Relaxed structures: Fm-3m VN(100) on Pm-3m HoTl(100)

8 cells of VN(100) on 5 of HoTl(100), with [010] along [012]; the film is strained by +1.8% and +1.8% in the plane and −0.7% along its normal. The learned potential PET-MAD placed the film on the substrate, for up to three pairs of terminations. DFT then relaxed up to 6 Å on each side of the interface, with the rest of the substrate held and the rest of the film rigid, and the same atoms of each slab alone.

The interface (20 Ho, 48 N, 20 Tl and 48 V atoms), relaxed in r2SCAN+rVV10:
136
Lattice="3.7311 7.4621 0 -7.4621 3.7311 0 0 0 40.32" pbc="T T F"
Tl -1.864 1.862 7.34
Tl -5.595 5.593 7.34
Tl -1.864 5.593 7.34
Tl 1.867 5.593 7.34
Tl -1.864 9.324 7.34
Ho 0.001 0 9.073
Ho -3.73 3.731 9.073
Ho 0.001 3.731 9.073
Ho -3.73 7.462 9.073
Ho 0.001 7.462 9.073
Tl -1.859 1.87 10.925
Tl -5.59 5.601 10.925
Tl -1.859 5.601 10.925
Tl 1.873 5.601 10.925
Tl -1.859 9.332 10.925
Ho 0 0 12.869
Ho -3.731 3.731 12.869
Ho 0 3.731 12.869
Ho -3.731 7.462 12.869
Ho 0 7.462 12.869
Tl -1.866 1.865 14.734
Tl -5.597 5.597 14.734
Tl -1.866 5.597 14.734
Tl 1.865 5.597 14.734
Tl -1.866 9.328 14.734
Ho -3.721 3.665 16.602
Ho -0.009 7.532 16.596
Ho 0.027 3.644 16.672
Ho -3.759 7.536 16.677
Ho 3.727 7.462 16.68
Tl -1.855 5.596 18.211
Tl -5.481 5.454 18.5
Tl 1.743 5.72 18.483
Tl -1.739 9.412 18.648
Tl -2.015 1.785 18.65
Ho 0.179 3.46 20.31
Ho -3.915 7.737 20.318
Ho -3.241 4.228 20.491
Ho -0.473 6.989 20.488
Ho 3.685 7.457 20.479
N -2.424 2.531 22.469
N 0.467 3.292 22.525
N -6.168 4.132 22.483
N 2.43 7.085 22.486
N -4.182 7.93 22.529
N -1.274 8.734 22.473
N -3.315 5.087 22.583
N -0.414 6.151 22.59
V 1.477 5.359 22.726
V -5.223 5.853 22.723
V -0.691 1.53 22.836
V -1.371 4.164 22.808
V -2.333 7.091 22.812
V -3.031 9.691 22.832
V -4.374 3.118 22.857
V 0.665 8.158 22.852
V -2.335 2.472 24.647
V 0.531 3.269 24.622
V -6.049 4.237 24.623
V -3.31 5.174 24.644
V 2.292 6.976 24.618
V -4.219 7.981 24.618
N -0.466 1.413 24.715
N -4.205 3.267 24.73
N -1.386 4.246 24.722
N 1.397 5.126 24.657
N -5.127 6.091 24.657
V -0.445 6.052 24.655
N -2.332 6.992 24.719
N 0.485 7.969 24.727
V -1.363 8.786 24.666
N -3.267 9.815 24.713
N -2.347 2.47 26.691
N 0.493 3.164 26.682
N -6.176 4.169 26.682
N -3.161 5.204 26.693
N -0.479 6.207 26.691
N 2.349 6.884 26.678
N -4.321 7.883 26.676
N -1.307 8.925 26.694
V -3.225 9.582 26.742
V -0.682 1.319 26.751
V -4.271 3.514 26.763
V -1.167 4.311 26.761
V 1.198 5.058 26.755
V -5.088 5.866 26.768
V -2.41 7.225 26.75
V 0.701 8.043 26.761
N -0.466 1.419 28.703
V -2.332 2.351 28.703
N -4.197 3.284 28.703
V 0.467 3.284 28.703
V -6.063 4.217 28.703
N -1.399 4.217 28.703
V -3.265 5.15 28.703
N 1.399 5.15 28.703
N -5.13 6.082 28.703
V -0.466 6.082 28.703
N -2.332 7.015 28.703
V 2.332 7.015 28.703
V -4.197 7.948 28.703
N 0.467 7.948 28.703
V -1.399 8.881 28.703
N -3.264 9.813 28.703
N -2.324 2.353 30.726
N 0.474 3.286 30.726
N -6.055 4.218 30.726
N -3.257 5.151 30.726
N -0.458 6.084 30.726
N 2.34 7.017 30.726
N -4.189 7.949 30.726
N -1.391 8.882 30.726
V -0.459 1.418 30.814
V -4.189 3.284 30.814
V -1.391 4.217 30.814
V 1.407 5.15 30.814
V -5.122 6.082 30.814
V -2.324 7.015 30.814
V 0.474 7.948 30.814
V -3.257 9.813 30.814
V -2.33 2.352 32.611
V 0.469 3.284 32.611
V -6.061 4.217 32.611
V -3.262 5.15 32.611
V -0.464 6.083 32.611
V 2.334 7.015 32.611
V -4.195 7.948 32.611
V -1.397 8.881 32.611
N -0.46 1.42 32.84
N -4.191 3.286 32.84
N -1.393 4.218 32.84
N 1.406 5.151 32.84
N -5.124 6.084 32.84
N -2.325 7.017 32.84
N 0.473 7.949 32.84
N -3.258 9.815 32.84

The strained slab of Fm-3m VN(100) alone (48 N and 48 V atoms), relaxed in r2SCAN+rVV10:
96
Lattice="3.7311 7.4621 0 -7.4621 3.7311 0 0 0 24" pbc="T T F"
N -1.966 2.738 6.773
N -3.058 5.486 6.771
N 2.541 7.351 6.754
N -3.834 8.333 6.755
N 0.848 3.675 6.961
N -5.867 4.55 6.959
N -0.248 6.413 6.965
N -1.043 9.272 6.964
V -0.251 1.621 7.067
V -3.788 3.565 7.094
V -1.242 4.662 7.093
V 1.821 5.476 7.11
V -4.771 6.597 7.069
V -2.103 7.252 7.095
V 0.806 8.433 7.096
V -3.114 10.212 7.11
N -0.23 1.827 8.942
V -2.173 2.67 8.868
V -2.855 5.554 8.869
N -4.794 6.397 8.944
V 2.686 7.402 8.874
V -3.976 8.284 8.875
N -3.945 3.728 8.961
N -1.08 4.498 8.959
N 1.671 5.531 8.988
N -2.053 7.454 8.966
N 0.763 8.23 8.967
N -2.961 10.155 8.987
V 0.828 3.565 9.07
V -5.853 4.659 9.072
V -0.326 6.393 9.084
V -0.965 9.294 9.082
N 2.598 7.511 10.941
N -3.888 8.175 10.942
V -0.006 1.856 10.991
N -1.971 2.756 10.953
V -3.875 3.464 10.99
N 0.744 3.767 11.023
N -5.767 4.458 11.023
V -1.143 4.758 10.988
N -3.05 5.468 10.953
V -5.018 6.369 10.992
N -0.051 6.488 11.027
V -1.98 7.186 10.996
V 0.689 8.501 10.996
N -1.24 9.198 11.026
V 1.942 5.62 11.055
V -3.231 10.067 11.052
N -0.181 1.78 12.978
V -2.047 2.713 12.978
N -3.912 3.645 12.978
V 0.751 3.645 12.978
V -5.778 4.578 12.978
N -1.114 4.578 12.978
V -2.98 5.511 12.978
N 1.684 5.511 12.978
N -4.845 6.444 12.978
V -0.181 6.444 12.978
N -2.047 7.376 12.978
V 2.617 7.376 12.978
V -3.912 8.309 12.978
N 0.751 8.309 12.978
V -1.114 9.242 12.978
N -2.98 10.175 12.978
N -2.039 2.714 15.001
N 0.759 3.647 15.001
N -5.77 4.58 15.001
N -2.972 5.512 15.001
N -0.174 6.445 15.001
N 2.625 7.378 15.001
N -3.905 8.311 15.001
N -1.106 9.243 15.001
V -0.174 1.78 15.089
V -3.905 3.645 15.089
V -1.106 4.578 15.089
V 1.692 5.511 15.089
V -4.838 6.444 15.089
V -2.039 7.376 15.089
V 0.759 8.309 15.089
V -2.972 10.175 15.089
V -2.045 2.713 16.886
V 0.753 3.646 16.886
V -5.776 4.578 16.886
V -2.978 5.511 16.886
V -0.179 6.444 16.886
V 2.619 7.377 16.886
V -3.91 8.309 16.886
V -1.112 9.242 16.886
N -0.175 1.781 17.115
N -3.906 3.647 17.115
N -1.108 4.58 17.115
N 1.69 5.512 17.115
N -4.839 6.445 17.115
N -2.041 7.378 17.115
N 0.758 8.311 17.115
N -2.973 10.176 17.115
